Relaxed structures from a DFT study of Cl substituting for Ni at the Σ3 (111)[1-10] symmetric tilt grain boundary in fluorite NiSi2

They can include metastable forms and reference structures, such as a clean host or a free molecule. Learned potentials proposed many of the starting structures, and made any amorphous part.

A periodic cell (ClNi69Si140), relaxed in r2SCAN with the first 14 atoms held:
210
Lattice="9.5214 -3.2983 0 7.6171 6.5966 0 0 0 32.7343" pbc="T T T"
Si 1.904 0 1.201
Si 5.713 0 1.201
Si 9.521 0 1.201
Si 3.809 3.298 1.201
Si 7.617 3.298 1.201
Si 11.426 3.298 1.201
Si 15.234 3.298 1.201
Si 1.904 0 31.534
Si 5.713 0 31.534
Si 9.521 0 31.534
Si 3.809 3.298 31.534
Si 7.617 3.298 31.534
Si 11.426 3.298 31.534
Si 15.234 3.298 31.534
Ni 3.807 -1.099 2.077
Ni 7.616 -1.099 2.074
Ni 11.426 -1.095 2.079
Ni 5.713 2.2 2.073
Ni 9.522 2.2 2.07
Ni 13.331 2.2 2.074
Ni 7.618 5.499 2.073
Si 9.521 -2.197 2.648
Si 3.809 1.101 2.644
Si 7.618 1.101 2.646
Si 5.714 4.399 2.648
Si 9.521 4.397 2.65
Si 13.33 4.399 2.649
Si 11.425 1.104 2.651
Si 3.806 -1.11 4.304
Si 7.616 -1.106 4.301
Si 11.428 -1.1 4.306
Si 5.714 2.193 4.3
Si 9.523 2.191 4.298
Si 13.333 2.192 4.301
Si 7.62 5.494 4.3
Ni 9.524 -2.201 5.097
Ni 3.811 1.092 5.092
Ni 7.62 1.095 5.092
Ni 11.428 1.102 5.106
Ni 5.72 4.393 5.095
Ni 9.518 4.384 5.101
Ni 13.329 4.389 5.098
Si 1.905 -0.01 5.81
Si 5.716 -0.007 5.814
Si 9.522 -0.002 5.818
Si 3.813 3.293 5.809
Si 7.616 3.287 5.829
Si 11.426 3.298 5.832
Si 15.236 3.293 5.816
Si 9.525 -2.206 7.397
Si 3.811 1.086 7.395
Si 7.617 1.087 7.395
Si 11.427 1.102 7.407
Si 5.717 4.389 7.398
Si 9.51 4.377 7.404
Si 13.329 4.388 7.402
Ni 1.905 -0.024 8.145
Ni 3.813 3.291 8.143
Ni 5.721 -0.012 8.154
Ni 9.525 -0.005 8.161
Ni 7.604 3.273 8.189
Ni 11.422 3.308 8.191
Ni 15.239 3.291 8.161
Si 7.622 -1.105 8.93
Si 11.437 -1.12 8.906
Si 9.522 2.189 8.942
Si 13.332 2.186 8.917
Si 7.622 5.484 8.923
Si 3.815 -1.083 8.957
Si 5.693 2.175 8.954
Si 1.896 -0.017 10.491
Si 5.725 -0.018 10.501
Si 9.524 -0.002 10.497
Si 3.803 3.287 10.488
Si 7.6 3.259 10.528
Si 11.416 3.317 10.528
Si 15.237 3.286 10.497
Ni 7.638 -1.114 11.24
Ni 11.427 -1.119 11.18
Ni 13.321 2.206 11.209
Ni 7.601 5.459 11.22
Ni 3.811 -1.052 11.279
Ni 5.667 2.154 11.272
Ni 9.523 2.192 11.261
Si 9.54 -2.228 12.011
Si 7.618 1.089 12.039
Si 11.431 1.069 12.017
Si 5.694 4.367 12.02
Si 9.534 4.396 12.039
Si 13.337 4.398 12.015
Si 3.79 1.1 12.371
Si 11.426 -1.128 13.541
Si 13.355 2.204 13.582
Si 7.593 5.402 13.604
Si 3.872 -1.089 13.681
Si 7.703 -1.144 13.667
Si 5.726 2.101 13.68
Si 9.585 2.182 13.702
Ni 9.593 -2.276 14.268
Ni 11.485 1.024 14.27
Ni 7.685 1.085 14.271
Ni 5.698 4.3 14.276
Ni 9.593 4.407 14.286
Ni 13.384 4.364 14.252
Si 5.901 -0.108 15.127
Si 9.56 -0.05 15.166
Si 11.485 3.231 15.164
Si 15.269 3.232 15.165
Si 7.681 3.296 15.171
Si 1.621 -0.219 15.323
Si 13.342 0.341 15.34
Cl 3.452 1.31 15.961
Si 5.811 -0.076 17.576
Si 9.518 -0.017 17.583
Si 7.635 3.295 17.588
Si 11.427 3.261 17.582
Si 15.246 3.279 17.58
Si 1.752 -0.134 17.71
Si 13.355 0.18 17.719
Ni 3.795 1.089 18.316
Ni 9.507 -2.213 18.501
Ni 7.625 1.076 18.462
Ni 11.418 1.093 18.503
Ni 9.521 4.341 18.514
Ni 5.74 4.405 18.517
Ni 13.34 4.377 18.465
Si 3.815 -1.126 19.022
Si 5.722 2.179 19.023
Si 7.62 -1.12 19.08
Si 11.412 -1.109 19.074
Si 9.512 2.162 19.079
Si 13.334 2.225 19.121
Si 7.606 5.467 19.142
Si 3.809 1.087 20.609
Si 9.523 -2.215 20.731
Si 7.625 1.08 20.698
Si 11.425 1.09 20.73
Si 5.717 4.391 20.743
Si 9.523 4.372 20.736
Si 13.341 4.393 20.705
Ni 3.816 -1.083 21.456
Ni 7.622 -1.11 21.511
Ni 11.452 -1.127 21.479
Ni 5.692 2.169 21.455
Ni 9.519 2.176 21.52
Ni 13.33 2.193 21.518
Ni 7.627 5.483 21.535
Si 1.917 -0.013 22.238
Si 5.717 -0.01 22.227
Si 9.537 -0.022 22.229
Si 3.813 3.285 22.231
Si 7.606 3.27 22.225
Si 11.424 3.303 22.221
Si 15.237 3.29 22.248
Si 3.814 -1.095 23.785
Si 7.62 -1.108 23.816
Si 11.44 -1.117 23.798
Si 5.704 2.182 23.785
Si 9.521 2.186 23.819
Si 13.332 2.191 23.819
Si 7.622 5.488 23.83
Ni 1.913 -0.011 24.58
Ni 5.714 -0.008 24.571
Ni 9.534 -0.019 24.566
Ni 3.812 3.289 24.572
Ni 7.604 3.28 24.563
Ni 11.424 3.304 24.557
Ni 15.235 3.291 24.584
Si 9.526 -2.211 25.342
Si 3.812 1.091 25.343
Si 7.622 1.084 25.333
Si 11.428 1.098 25.329
Si 5.71 4.388 25.341
Si 9.513 4.385 25.332
Si 13.328 4.393 25.339
Si 1.906 -0.006 26.922
Si 5.71 -0.007 26.919
Si 9.522 -0.01 26.916
Si 3.809 3.291 26.918
Si 7.612 3.288 26.915
Si 11.424 3.296 26.912
Si 15.232 3.292 26.927
Ni 9.522 -2.206 27.644
Ni 3.809 1.094 27.645
Ni 7.618 1.09 27.634
Ni 11.425 1.097 27.63
Ni 5.712 4.391 27.644
Ni 9.516 4.389 27.633
Ni 13.327 4.392 27.641
Si 3.804 -1.107 28.434
Si 7.616 -1.106 28.435
Si 11.425 -1.102 28.434
Si 5.715 2.192 28.435
Si 9.52 2.191 28.433
Si 13.327 2.193 28.435
Si 7.616 5.49 28.436
Si 9.521 -2.197 30.09
Si 3.809 1.101 30.092
Si 7.618 1.1 30.086
Si 11.426 1.102 30.084
Si 5.713 4.398 30.09
Si 9.52 4.398 30.086
Si 13.329 4.399 30.089
Ni 3.807 -1.099 30.661
Ni 7.616 -1.098 30.662
Ni 11.426 -1.096 30.661
Ni 5.714 2.199 30.662
Ni 9.521 2.2 30.659
Ni 13.329 2.2 30.662
Ni 7.617 5.498 30.663

A slab (ClNi69Si140), relaxed in r2SCAN with the first 14 atoms held:
210
Lattice="9.5214 -3.2983 0 7.6171 6.5966 0 0 0 43.03" pbc="T T F"
Si 1.901 0.006 20.323
Si 5.709 0.006 20.323
Si 9.518 0.006 20.323
Si 13.326 0.006 20.323
Si 7.613 3.304 20.323
Si 11.422 3.304 20.323
Si 15.231 3.304 20.323
Si 1.901 0.006 22.709
Si 5.709 0.006 22.709
Si 9.518 0.006 22.709
Si 13.326 0.006 22.709
Si 7.613 3.304 22.709
Si 11.422 3.304 22.709
Si 15.231 3.304 22.709
Si 1.921 0.018 6.488
Si 5.73 0.018 6.488
Si 9.538 0.018 6.487
Si 13.347 0.018 6.488
Si 7.634 3.317 6.488
Si 11.442 3.317 6.487
Si 15.251 3.317 6.487
Ni 9.537 -2.179 7.194
Ni 3.824 1.119 7.195
Ni 7.633 1.119 7.194
Ni 11.441 1.119 7.194
Ni 5.728 4.417 7.194
Ni 9.537 4.417 7.194
Ni 13.345 4.417 7.194
Si 3.824 -1.079 7.886
Si 7.633 -1.079 7.886
Si 11.441 -1.079 7.886
Si 5.729 2.219 7.886
Si 9.537 2.219 7.886
Si 13.346 2.219 7.886
Si 7.633 5.517 7.886
Si 9.534 -2.184 9.475
Si 3.821 1.115 9.475
Si 7.63 1.115 9.475
Si 11.439 1.115 9.475
Si 5.726 4.413 9.475
Si 9.534 4.413 9.475
Si 13.343 4.413 9.475
Ni 3.821 -1.084 10.257
Ni 7.63 -1.084 10.257
Ni 11.438 -1.084 10.257
Ni 5.726 2.214 10.257
Ni 9.534 2.214 10.257
Ni 13.343 2.214 10.257
Ni 7.63 5.512 10.257
Si 1.916 0.015 11.028
Si 5.724 0.015 11.028
Si 9.533 0.015 11.028
Si 13.342 0.015 11.028
Si 7.629 3.313 11.028
Si 11.437 3.313 11.028
Si 15.246 3.313 11.028
Si 3.814 -1.087 12.581
Si 7.623 -1.087 12.581
Si 11.431 -1.087 12.581
Si 5.719 2.211 12.581
Si 9.527 2.211 12.581
Si 13.336 2.211 12.581
Si 7.623 5.509 12.581
Ni 1.91 0.013 13.359
Ni 5.719 0.013 13.359
Ni 9.527 0.013 13.359
Ni 13.336 0.013 13.359
Ni 7.623 3.311 13.359
Ni 11.431 3.311 13.359
Ni 15.24 3.311 13.359
Si 9.526 -2.186 14.13
Si 3.813 1.112 14.13
Si 7.622 1.112 14.13
Si 11.431 1.112 14.13
Si 5.718 4.41 14.13
Si 9.526 4.411 14.13
Si 13.335 4.41 14.13
Si 1.903 0.009 15.704
Si 5.712 0.009 15.704
Si 9.521 0.009 15.704
Si 13.329 0.009 15.704
Si 7.616 3.307 15.704
Si 11.425 3.307 15.704
Si 15.233 3.307 15.704
Ni 9.52 -2.19 16.433
Ni 3.807 1.108 16.433
Ni 7.616 1.108 16.433
Ni 11.424 1.109 16.433
Ni 5.711 4.407 16.433
Ni 9.52 4.407 16.433
Ni 13.328 4.407 16.433
Si 3.807 -1.09 17.223
Si 7.616 -1.09 17.224
Si 11.424 -1.09 17.223
Si 5.711 2.208 17.223
Si 9.52 2.209 17.223
Si 13.329 2.209 17.224
Si 7.616 5.507 17.223
Si 9.518 -2.195 18.884
Si 3.805 1.103 18.883
Si 7.614 1.103 18.883
Si 11.423 1.103 18.883
Si 5.71 4.401 18.883
Si 9.518 4.401 18.883
Si 13.327 4.401 18.883
Ni 3.806 -1.095 19.449
Ni 7.614 -1.095 19.449
Ni 11.423 -1.095 19.449
Ni 5.71 2.203 19.449
Ni 9.518 2.203 19.449
Ni 13.327 2.203 19.449
Ni 7.614 5.501 19.449
Ni 3.805 -1.096 23.585
Ni 7.615 -1.095 23.583
Ni 11.423 -1.095 23.581
Ni 5.711 2.202 23.584
Ni 9.519 2.202 23.584
Ni 13.327 2.202 23.584
Ni 7.614 5.5 23.583
Si 9.519 -2.196 24.149
Si 3.806 1.103 24.148
Si 13.328 4.401 24.148
Si 7.616 1.102 24.152
Si 11.423 1.102 24.151
Si 5.71 4.4 24.15
Si 9.518 4.4 24.15
Si 3.806 -1.092 25.81
Si 7.616 -1.088 25.809
Si 11.423 -1.089 25.807
Si 5.714 2.207 25.81
Si 9.52 2.208 25.81
Si 13.328 2.208 25.81
Si 7.615 5.506 25.809
Ni 9.52 -2.189 26.598
Ni 3.806 1.109 26.595
Ni 7.618 1.108 26.608
Ni 11.423 1.108 26.603
Ni 5.711 4.406 26.602
Ni 9.516 4.405 26.605
Ni 13.33 4.407 26.6
Si 1.903 0.01 27.325
Si 5.71 0.01 27.326
Si 9.522 0.007 27.333
Si 13.328 0.008 27.327
Si 7.614 3.307 27.334
Si 11.425 3.307 27.325
Si 15.235 3.307 27.327
Si 9.527 -2.189 28.9
Si 3.812 1.111 28.898
Si 7.626 1.107 28.911
Si 11.43 1.113 28.905
Si 5.715 4.409 28.904
Si 9.518 4.407 28.907
Si 13.336 4.412 28.902
Ni 1.909 0.01 29.667
Ni 5.717 0.014 29.669
Ni 9.537 0.003 29.685
Ni 13.332 0.011 29.672
Ni 7.612 3.304 29.687
Ni 11.431 3.317 29.668
Ni 15.242 3.311 29.671
Si 7.62 -1.086 30.449
Si 9.529 2.208 30.443
Si 13.334 2.21 30.438
Si 7.624 5.507 30.45
Si 3.813 -1.081 30.453
Si 11.441 -1.099 30.466
Si 5.706 2.203 30.468
Si 1.917 0.01 32.001
Si 5.718 0.011 32.004
Si 9.546 0 32.019
Si 3.818 3.308 32.005
Si 7.612 3.3 32.022
Si 11.434 3.317 32.001
Si 15.245 3.312 32.004
Ni 13.339 2.221 32.743
Ni 3.817 -1.079 32.77
Ni 7.63 -1.087 32.76
Ni 11.461 -1.107 32.8
Ni 5.697 2.193 32.804
Ni 9.535 2.207 32.751
Ni 7.626 5.502 32.761
Si 9.528 -2.188 33.544
Si 7.628 1.112 33.542
Si 11.441 1.105 33.531
Si 5.718 4.409 33.535
Si 9.539 4.406 33.539
Si 13.336 4.411 33.538
Si 3.819 1.086 33.706
Si 7.623 -1.055 35.146
Si 9.537 2.226 35.12
Si 13.334 2.246 35.129
Si 7.648 5.527 35.141
Si 11.545 -1.152 35.208
Si 3.827 -0.949 35.181
Si 5.616 2.164 35.209
Ni 9.537 -2.171 35.816
Ni 11.437 1.1 35.791
Ni 7.613 1.151 35.815
Ni 5.717 4.43 35.794
Ni 9.564 4.429 35.812
Ni 13.335 4.441 35.811
Si 9.52 0.036 36.521
Si 3.824 3.296 36.517
Si 11.45 3.285 36.53
Si 15.239 3.318 36.543
Si 7.638 3.35 36.516
Si 1.953 0.036 36.555
Si 5.688 0.038 36.562
Cl 3.826 2.865 38.542

A slab (ClNi69Si140), relaxed in r2SCAN with the first 14 atoms held:
210
Lattice="9.5214 -3.2983 0 7.6171 6.5966 0 0 0 43.03" pbc="T T F"
Si 1.901 0.006 20.323
Si 5.709 0.006 20.323
Si 9.518 0.006 20.323
Si 13.326 0.006 20.323
Si 7.613 3.304 20.323
Si 11.422 3.304 20.323
Si 15.231 3.304 20.323
Si 1.901 0.006 22.709
Si 5.709 0.006 22.709
Si 9.518 0.006 22.709
Si 13.326 0.006 22.709
Si 7.613 3.304 22.709
Si 11.422 3.304 22.709
Si 15.231 3.304 22.709
Cl 1.915 0.014 4.337
Si 1.916 0.016 6.416
Si 5.716 0.02 6.487
Si 9.533 0.006 6.486
Si 3.82 3.304 6.485
Si 7.637 3.319 6.487
Si 11.429 3.319 6.484
Si 15.254 3.319 6.484
Ni 9.529 -2.179 7.22
Ni 3.824 1.118 7.221
Ni 7.628 1.117 7.192
Ni 11.437 1.119 7.194
Ni 5.722 4.414 7.194
Ni 9.532 4.41 7.221
Ni 13.342 4.413 7.193
Si 3.821 -1.082 7.871
Si 7.624 -1.08 7.892
Si 11.437 -1.081 7.871
Si 5.728 2.219 7.894
Si 9.534 2.212 7.893
Si 13.341 2.217 7.885
Si 7.628 5.515 7.871
Si 9.533 -2.186 9.483
Si 3.818 1.112 9.484
Si 7.627 1.113 9.474
Si 11.436 1.112 9.474
Si 5.723 4.411 9.474
Si 9.531 4.412 9.484
Si 13.34 4.411 9.473
Ni 3.821 -1.088 10.263
Ni 7.626 -1.083 10.266
Ni 11.436 -1.084 10.263
Ni 5.726 2.211 10.267
Ni 9.53 2.21 10.266
Ni 13.34 2.212 10.262
Ni 7.625 5.51 10.263
Si 1.913 0.013 11.023
Si 5.72 0.013 11.03
Si 9.531 0.011 11.03
Si 13.34 0.013 11.026
Si 7.627 3.313 11.03
Si 11.435 3.31 11.026
Si 15.242 3.312 11.026
Si 3.814 -1.09 12.584
Si 7.621 -1.088 12.584
Si 11.43 -1.087 12.583
Si 5.718 2.208 12.584
Si 9.524 2.209 12.584
Si 13.334 2.209 12.582
Si 7.619 5.507 12.583
Ni 1.908 0.011 13.355
Ni 5.716 0.011 13.363
Ni 9.525 0.011 13.363
Ni 13.335 0.011 13.359
Ni 7.621 3.31 13.364
Ni 11.429 3.309 13.36
Ni 15.238 3.311 13.36
Si 9.524 -2.188 14.129
Si 3.811 1.111 14.129
Si 7.62 1.111 14.131
Si 11.43 1.11 14.13
Si 5.716 4.41 14.129
Si 9.525 4.41 14.129
Si 13.332 4.409 14.13
Si 1.902 0.008 15.703
Si 5.711 0.008 15.707
Si 9.519 0.008 15.707
Si 13.328 0.008 15.705
Si 7.615 3.307 15.707
Si 11.423 3.307 15.705
Si 15.232 3.307 15.705
Ni 9.519 -2.191 16.431
Ni 3.805 1.107 16.431
Ni 7.614 1.108 16.434
Ni 11.424 1.108 16.432
Ni 5.71 4.406 16.432
Ni 9.519 4.407 16.431
Ni 13.327 4.405 16.433
Si 3.806 -1.09 17.224
Si 7.615 -1.091 17.223
Si 11.423 -1.091 17.223
Si 5.71 2.208 17.223
Si 9.519 2.208 17.223
Si 13.328 2.208 17.224
Si 7.615 5.506 17.224
Si 9.518 -2.196 18.883
Si 3.805 1.103 18.883
Si 7.614 1.102 18.885
Si 11.423 1.102 18.884
Si 5.71 4.401 18.883
Si 9.518 4.401 18.883
Si 13.326 4.401 18.884
Ni 3.806 -1.095 19.449
Ni 7.614 -1.096 19.448
Ni 11.423 -1.096 19.449
Ni 5.709 2.203 19.448
Ni 9.519 2.203 19.448
Ni 13.327 2.202 19.449
Ni 7.614 5.501 19.449
Ni 3.806 -1.096 23.583
Ni 7.615 -1.095 23.583
Ni 11.423 -1.095 23.583
Ni 5.711 2.203 23.583
Ni 9.519 2.203 23.582
Ni 13.327 2.202 23.584
Ni 7.615 5.5 23.583
Si 9.519 -2.196 24.149
Si 3.806 1.103 24.146
Si 7.615 1.103 24.149
Si 11.423 1.103 24.149
Si 5.71 4.401 24.148
Si 9.519 4.4 24.149
Si 13.328 4.401 24.148
Si 3.807 -1.091 25.809
Si 7.615 -1.088 25.809
Si 11.423 -1.089 25.808
Si 5.714 2.209 25.809
Si 9.52 2.209 25.808
Si 13.328 2.208 25.809
Si 7.617 5.507 25.809
Ni 9.519 -2.19 26.598
Ni 3.807 1.109 26.593
Ni 7.618 1.109 26.601
Ni 11.422 1.109 26.602
Ni 5.712 4.408 26.599
Ni 9.52 4.405 26.602
Ni 13.329 4.406 26.599
Si 1.904 0.009 27.323
Si 5.712 0.01 27.323
Si 9.521 0.008 27.33
Si 13.329 0.009 27.323
Si 7.616 3.308 27.33
Si 11.427 3.308 27.33
Si 15.234 3.308 27.329
Si 9.526 -2.188 28.901
Si 3.813 1.112 28.896
Si 7.626 1.111 28.904
Si 11.43 1.115 28.904
Si 5.717 4.411 28.902
Si 9.524 4.408 28.904
Si 13.337 4.411 28.901
Ni 1.911 0.01 29.664
Ni 5.719 0.014 29.664
Ni 9.531 0.006 29.679
Ni 13.334 0.013 29.664
Ni 7.617 3.309 29.68
Ni 11.434 3.317 29.678
Ni 15.24 3.311 29.677
Si 9.527 2.209 30.444
Si 3.817 -1.078 30.456
Si 7.619 -1.086 30.451
Si 11.439 -1.095 30.456
Si 5.709 2.207 30.458
Si 13.335 2.207 30.451
Si 7.626 5.51 30.45
Si 1.918 0.013 31.997
Si 5.722 0.014 31.998
Si 9.541 0.007 32.011
Si 3.819 3.309 31.997
Si 7.618 3.307 32.012
Si 11.438 3.321 32.011
Si 15.245 3.311 32.009
Ni 3.822 -1.067 32.78
Ni 7.632 -1.087 32.767
Ni 11.454 -1.097 32.782
Ni 5.707 2.202 32.784
Ni 9.534 2.212 32.756
Ni 13.34 2.214 32.766
Ni 7.627 5.508 32.765
Si 9.535 -2.183 33.542
Si 7.625 1.117 33.538
Si 11.435 1.105 33.538
Si 5.727 4.408 33.542
Si 9.54 4.413 33.536
Si 13.338 4.411 33.543
Si 3.819 1.112 33.704
Si 7.626 -1.067 35.147
Si 9.537 2.218 35.123
Si 13.336 2.204 35.146
Si 7.649 5.514 35.144
Si 11.548 -1.151 35.179
Si 3.834 -0.951 35.178
Si 5.614 2.161 35.178
Ni 9.548 -2.181 35.814
Ni 7.607 1.143 35.811
Ni 11.431 1.083 35.812
Ni 5.723 4.407 35.813
Ni 9.572 4.426 35.809
Ni 13.34 4.425 35.815
Si 1.969 0.047 36.541
Si 5.682 0.043 36.543
Si 9.506 0.024 36.516
Si 3.827 3.256 36.542
Si 7.657 3.339 36.515
Si 11.451 3.284 36.516
Si 15.251 3.315 36.533
